Relaxed surfaces of LiBaSb (Pnma)

Miller indices refer to the conventional cell with roughly a = 8.4 Å, b = 5.0 Å, c = 8.8 Å. A slab's termination, or an adsorbate's site, needn't be the most stable one. Unless it was free, the lattice is the bulk crystal's, which may come from another functional.

A (101) slab (8 Ba, 8 Li and 8 Sb atoms), relaxed in r2SCAN:
24
Lattice="5.0304 0 0 0 12.1716 0 0 0 25.6307" pbc="T T F"
Ba 3.773 1.843 7.916
Ba 1.258 8.232 8.033
Sb 1.258 11.612 8.151
Li 3.773 5.637 8.723
Sb 1.258 4.387 8.934
Li 3.773 10.834 9.18
Li 1.258 1.51 10.254
Sb 3.773 8.051 10.396
Li 1.258 6.586 11.082
Ba 3.773 4.3 11.583
Ba 1.258 10.528 11.578
Sb 3.773 0.841 11.732
Sb 1.258 5.379 13.899
Ba 1.258 1.919 14.048
Ba 3.773 7.863 14.053
Li 3.773 11.805 14.549
Sb 1.258 10.339 15.235
Li 3.773 4.709 15.376
Li 1.258 7.556 16.451
Sb 3.773 1.832 16.696
Li 1.258 0.582 16.908
Sb 3.773 6.779 17.48
Ba 3.773 10.158 17.598
Ba 1.258 4.376 17.714

A (210) slab (16 Ba, 16 Li and 16 Sb atoms), relaxed in r2SCAN:
48
Lattice="8.7004 0 0 0 13.1784 0 0 0 27.612" pbc="T T F"
Sb 5.291 0.485 8.145
Ba 6.982 3.585 8.092
Sb 7.76 7.074 8.145
Ba 6.068 10.174 8.092
Li 7.882 0.076 9.006
Li 5.168 6.665 9.006
Li 3.622 2.424 9.302
Li 0.728 9.013 9.302
Ba 1.786 5.639 9.692
Ba 2.564 12.228 9.692
Sb 0.816 2.153 10.011
Sb 3.534 8.742 10.011
Sb 5.076 4.427 11.012
Sb 7.975 11.016 11.012
Ba 6.142 0.972 11.483
Ba 6.909 7.561 11.483
Li 8.039 3.814 11.849
Li 5.011 10.403 11.849
Li 0.666 0.105 12.333
Li 3.684 6.694 12.333
Ba 2.516 2.903 13.019
Ba 1.834 9.493 13.019
Sb 0.809 5.976 13.183
Sb 3.541 12.565 13.183
Sb 7.891 1.705 14.429
Sb 5.159 8.294 14.429
Ba 6.184 4.777 14.593
Ba 6.867 11.367 14.593
Li 5.016 0.986 15.279
Li 8.035 7.576 15.279
Li 0.661 3.867 15.763
Li 3.689 10.456 15.763
Ba 1.792 0.119 16.129
Ba 2.558 6.709 16.129
Sb 3.624 3.254 16.6
Sb 0.726 9.843 16.6
Sb 7.884 5.528 17.601
Sb 5.167 12.117 17.601
Ba 6.914 2.042 17.92
Ba 6.136 8.631 17.92
Li 5.079 5.257 18.31
Li 7.972 11.846 18.31
Li 3.532 1.016 18.606
Li 0.818 7.605 18.606
Sb 0.941 0.607 19.467
Ba 1.718 4.096 19.52
Sb 3.41 7.196 19.467
Ba 2.632 10.685 19.52

A (100) slab (8 Ba, 8 Li and 8 Sb atoms), relaxed in r2SCAN:
24
Lattice="5.0304 0 0 0 8.7004 0 0 0 32.8105" pbc="T T F"
Ba 1.258 1.684 8.181
Li 1.258 5.295 9.363
Sb 3.773 3.473 9.597
Sb 1.258 7.956 10.404
Li 3.773 0.593 10.733
Ba 3.773 6.171 12.044
Ba 1.258 2.483 12.199
Li 1.258 8.008 13.542
Sb 3.773 0.797 14.017
Sb 1.258 5.136 14.525
Li 3.773 3.68 14.98
Ba 1.258 1.839 16.441
Ba 3.773 6.861 16.369
Li 1.258 5.02 17.831
Sb 3.773 3.564 18.286
Sb 1.258 7.904 18.793
Li 3.773 0.692 19.268
Ba 3.773 6.217 20.612
Ba 1.258 2.529 20.766
Li 1.258 8.108 22.077
Sb 3.773 0.744 22.406
Sb 1.258 5.227 23.214
Li 3.773 3.406 23.447
Ba 3.773 7.016 24.629

A (001) slab (8 Ba, 8 Li and 8 Sb atoms), relaxed in r2SCAN:
24
Lattice="5.0304 0 0 0 8.5118 0 0 0 32.4918" pbc="T T F"
Ba 1.258 3.899 7.986
Sb 3.773 1.842 8.791
Li 3.773 7.474 9.05
Li 1.258 0.633 9.278
Sb 1.258 6.541 10.274
Ba 3.773 4.281 11.547
Ba 3.773 0.199 12.154
Sb 1.258 2.546 13.363
Li 1.258 5.708 13.398
Li 3.773 2.983 14.785
Sb 3.773 6.27 14.774
Ba 1.258 0.145 15.896
Ba 1.258 4.401 16.595
Sb 3.773 2.014 17.718
Li 3.773 7.238 17.707
Li 1.258 1.453 19.094
Sb 1.258 6.802 19.129
Ba 3.773 4.455 20.338
Ba 3.773 0.025 20.945
Sb 1.258 2.285 22.218
Li 1.258 4.889 23.214
Li 3.773 3.218 23.442
Sb 3.773 6.098 23.701
Ba 1.258 8.155 24.505
